Relaxed structures: Sc7Co2S2

Films of Sc7Co2S2 with (010) faces were cut to different thicknesses. Each has the bulk's composition, and bare surfaces. Indices refer to the conventional cell of the ordered crystal (Imm2). The in-plane lattice was held at the bulk's, and all atoms relaxed.

Sc7Co2S2 (Imm2), relaxed in PBEsol:
{"group": "Imm2", "cell": {"a": 3.481, "b": 13.545, "c": 8.285}, "sites": [["Co", "4d", 0, 0.2381, 0.9254], ["S", "2a", 0, 0, 0.6584], ["S", "2b", 0, 0.5, 0.7466], ["Sc", "2a", 0, 0, 0.9957], ["Sc", "4d", 0, 0.1198, 0.4065], ["Sc", "4d", 0, 0.3169, 0.6195], ["Sc", "4d", 0, 0.3627, 0.2486]]}

Sc7Co2S2 (Imm2), relaxed in r2SCAN+rVV10:
{"group": "Imm2", "cell": {"a": 3.515, "b": 13.604, "c": 8.394}, "sites": [["Co", "4d", 0, 0.2374, 0.0744], ["S", "2a", 0, 0, 0.3462], ["S", "2b", 0, 0.5, 0.2522], ["Sc", "2a", 0, 0, 0.0022], ["Sc", "4d", 0, 0.1215, 0.5949], ["Sc", "4d", 0, 0.3158, 0.3803], ["Sc", "4d", 0, 0.3637, 0.7498]]}

The (010) surface of Sc7Co2S2 (Imm2), 6.8 Å film, relaxed in r2SCAN:
11
Lattice="3.5233 0 0 0 8.4339 0 0 0 19.4504" pbc="T T F"
Sc 0 5.22 7.04
Co 1.762 3.646 7.22
Sc 0 2.048 7.909
Sc 1.762 7.629 8.143
S 1.762 1.19 9.725
Sc 1.762 4.274 9.725
S 0 6.371 9.725
Sc 1.762 7.629 11.307
Sc 0 2.048 11.541
Co 1.762 3.646 12.23
Sc 0 5.22 12.411

The (010) surface of Sc7Co2S2 (Imm2), 6.8 Å film, relaxed in PBEsol:
11
Lattice="3.4815 0 0 0 8.2851 0 0 0 19.4504" pbc="T T F"
Sc 0 5.154 7.085
Co 1.741 3.575 7.23
Sc 0 1.984 7.908
Sc 1.741 7.499 8.184
S 1.741 1.224 9.725
Sc 1.741 4.166 9.725
S 0 6.242 9.725
Sc 1.741 7.499 11.267
Sc 0 1.984 11.542
Co 1.741 3.575 12.221
Sc 0 5.154 12.365

The (010) surface of Sc7Co2S2 (Imm2), 6.8 Å film, relaxed in r2SCAN+rVV10:
11
Lattice="3.5147 0 0 0 8.3943 0 0 0 19.4504" pbc="T T F"
Sc 0 5.201 7.041
Co 1.757 3.627 7.218
Sc 0 2.034 7.906
Sc 1.757 7.595 8.147
S 1.757 1.196 9.725
Sc 1.757 4.245 9.725
S 0 6.337 9.725
Sc 1.757 7.595 11.304
Sc 0 2.034 11.545
Co 1.757 3.627 12.232
Sc 0 5.201 12.41

The (010) surface of Sc7Co2S2 (Imm2), 13.5 Å film, relaxed in r2SCAN:
22
Lattice="3.5233 0 0 0 8.4339 0 0 0 26.2228" pbc="T T F"
Sc 0 5.26 7.005
Co 1.762 3.641 7.17
Sc 0 2.043 7.894
Sc 1.762 7.683 8.11
Sc 1.762 4.247 9.568
S 0 6.343 9.622
S 1.762 1.243 9.752
Sc 1.762 7.609 11.378
Sc 0 2.096 11.584
Sc 0 5.183 12.184
Co 1.762 3.573 12.972
Co 0 7.79 13.251
Sc 1.762 0.966 14.039
Sc 1.762 6.313 14.639
Sc 0 3.392 14.845
S 0 5.46 16.471
S 1.762 2.126 16.601
Sc 0 0.03 16.655
Sc 0 3.466 18.113
Sc 1.762 6.26 18.328
Co 0 7.858 19.053
Sc 1.762 1.043 19.218

The (010) surface of Sc7Co2S2 (Imm2), 13.5 Å film, relaxed in PBEsol:
22
Lattice="3.4815 0 0 0 8.2851 0 0 0 26.2228" pbc="T T F"
Sc 0 5.19 7.077
Co 1.741 3.576 7.226
Sc 0 1.977 7.913
Sc 1.741 7.55 8.183
Sc 1.741 4.142 9.618
S 0 6.221 9.663
S 1.741 1.272 9.776
Sc 1.741 7.485 11.365
Sc 0 2.038 11.604
Sc 0 5.098 12.182
Co 1.741 3.51 12.97
Co 0 7.652 13.253
Sc 1.741 0.955 14.04
Sc 1.741 6.181 14.619
Sc 0 3.342 14.858
S 0 5.415 16.447
S 1.741 2.079 16.56
Sc 0 8.284 16.605
Sc 0 3.407 18.04
Sc 1.741 6.12 18.309
Co 0 7.718 18.997
Sc 1.741 1.047 19.146

The (010) surface of Sc7Co2S2 (Imm2), 13.5 Å film, relaxed in r2SCAN+rVV10:
22
Lattice="3.5147 0 0 0 8.3943 0 0 0 26.2228" pbc="T T F"
Sc 0 5.238 7.014
Co 1.757 3.622 7.18
Sc 0 2.029 7.9
Sc 1.757 7.648 8.121
Sc 1.757 4.22 9.583
S 0 6.314 9.633
S 1.757 1.245 9.76
Sc 1.757 7.574 11.378
Sc 0 2.08 11.591
Sc 0 5.159 12.181
Co 1.757 3.562 12.974
Co 0 7.759 13.249
Sc 1.757 0.962 14.042
Sc 1.757 6.277 14.632
Sc 0 3.376 14.845
S 0 5.442 16.463
Sc 0 0.023 16.64
S 1.757 2.117 16.59
Sc 0 3.451 18.102
Sc 1.757 6.226 18.323
Co 0 7.819 19.042
Sc 1.757 1.041 19.209

The (010) surface of Sc7Co2S2 (Imm2), 20.3 Å film, relaxed in r2SCAN:
33
Lattice="3.5233 0 0 0 8.4339 0 0 0 32.9952" pbc="T T F"
Sc 0 5.272 6.98
Co 1.762 3.653 7.141
Sc 0 2.057 7.874
Sc 1.762 7.695 8.088
Sc 1.762 4.262 9.541
S 0 6.357 9.601
S 1.762 1.25 9.729
Sc 1.762 7.616 11.36
Sc 0 2.124 11.548
Sc 0 5.194 12.159
Co 1.762 3.592 12.948
Co 0 7.768 13.262
Sc 1.762 0.986 13.98
Sc 1.762 6.296 14.633
Sc 0 3.399 14.841
S 1.762 2.059 16.498
S 0 5.493 16.498
Sc 0 8.387 16.498
Sc 0 3.399 18.154
Sc 1.762 6.296 18.362
Sc 1.762 0.986 19.015
Co 0 7.768 19.733
Co 1.762 3.592 20.047
Sc 0 5.194 20.837
Sc 0 2.124 21.448
Sc 1.762 7.616 21.635
S 1.762 1.25 23.266
S 0 6.357 23.395
Sc 1.762 4.262 23.454
Sc 1.762 7.695 24.907
Sc 0 2.057 25.121
Co 1.762 3.653 25.854
Sc 0 5.272 26.015

The (010) surface of Sc7Co2S2 (Imm2), 20.3 Å film, relaxed in PBEsol:
33
Lattice="3.4815 0 0 0 8.2851 0 0 0 32.9952" pbc="T T F"
Sc 0 5.198 7.076
Co 1.741 3.583 7.22
Sc 0 1.989 7.917
Sc 1.741 7.561 8.178
Sc 1.741 4.152 9.616
S 0 6.231 9.658
S 1.741 1.28 9.776
Sc 1.741 7.49 11.362
Sc 0 2.058 11.601
Sc 0 5.11 12.181
Co 1.741 3.529 12.968
Co 0 7.635 13.266
Sc 1.741 0.967 14.019
Sc 1.741 6.175 14.633
Sc 0 3.353 14.876
S 1.741 2.022 16.498
S 0 5.44 16.498
Sc 0 8.229 16.498
Sc 0 3.353 18.119
Sc 1.741 6.175 18.362
Sc 1.741 0.967 18.976
Co 0 7.635 19.729
Co 1.741 3.529 20.027
Sc 0 5.11 20.814
Sc 0 2.058 21.394
Sc 1.741 7.49 21.633
S 1.741 1.28 23.219
S 0 6.231 23.337
Sc 1.741 4.152 23.38
Sc 1.741 7.561 24.817
Sc 0 1.989 25.078
Co 1.741 3.583 25.775
Sc 0 5.198 25.919

The (010) surface of Sc7Co2S2 (Imm2), 20.3 Å film, relaxed in r2SCAN+rVV10:
33
Lattice="3.5147 0 0 0 8.3943 0 0 0 32.9952" pbc="T T F"
Sc 0 5.25 6.999
Co 1.757 3.633 7.16
Sc 0 2.043 7.889
Sc 1.757 7.661 8.106
Sc 1.757 4.236 9.565
S 0 6.327 9.618
S 1.757 1.253 9.747
Sc 1.757 7.58 11.367
Sc 0 2.108 11.564
Sc 0 5.171 12.164
Co 1.757 3.581 12.959
Co 0 7.736 13.266
Sc 1.757 0.981 13.991
Sc 1.757 6.26 14.632
Sc 0 3.382 14.849
S 1.757 2.05 16.498
S 0 5.471 16.498
Sc 0 8.343 16.498
Sc 0 3.382 18.147
Sc 1.757 6.26 18.364
Sc 1.757 0.981 19.005
Co 0 7.736 19.729
Co 1.757 3.581 20.036
Sc 0 5.171 20.831
Sc 0 2.108 21.431
Sc 1.757 7.58 21.628
S 1.757 1.253 23.248
Sc 1.757 4.236 23.43
S 0 6.327 23.377
Sc 1.757 7.661 24.889
Sc 0 2.043 25.106
Co 1.757 3.633 25.835
Sc 0 5.25 25.996
